Relaxed crystal structures

NaSbS2 (Fd-3m), relaxed in r2SCAN:
{"group": "Fd-3m", "origin": 2, "cell": {"a": 11.326}, "sites": [["Na", "16c", 0, 0, 0], ["Sb", "16d", 0.5, 0.5, 0.5], ["S", "32e", 0.2551, 0.2551, 0.2551]]}

Mg5Sb2Te2 (F-43m), relaxed in r2SCAN:
{"group": "F-43m", "cell": {"a": 13.183}, "sites": [["Mg", "4a", 0, 0, 0], ["Mg", "4b", 0.5, 0.5, 0.5], ["Mg", "4c", 0.25, 0.25, 0.25], ["Mg", "4d", 0.75, 0.75, 0.75], ["Mg", "24f", 0.2381, 0, 0], ["Sb", "16e", 0.126, 0.126, 0.126], ["Te", "16e", 0.6225, 0.6225, 0.6225]]}
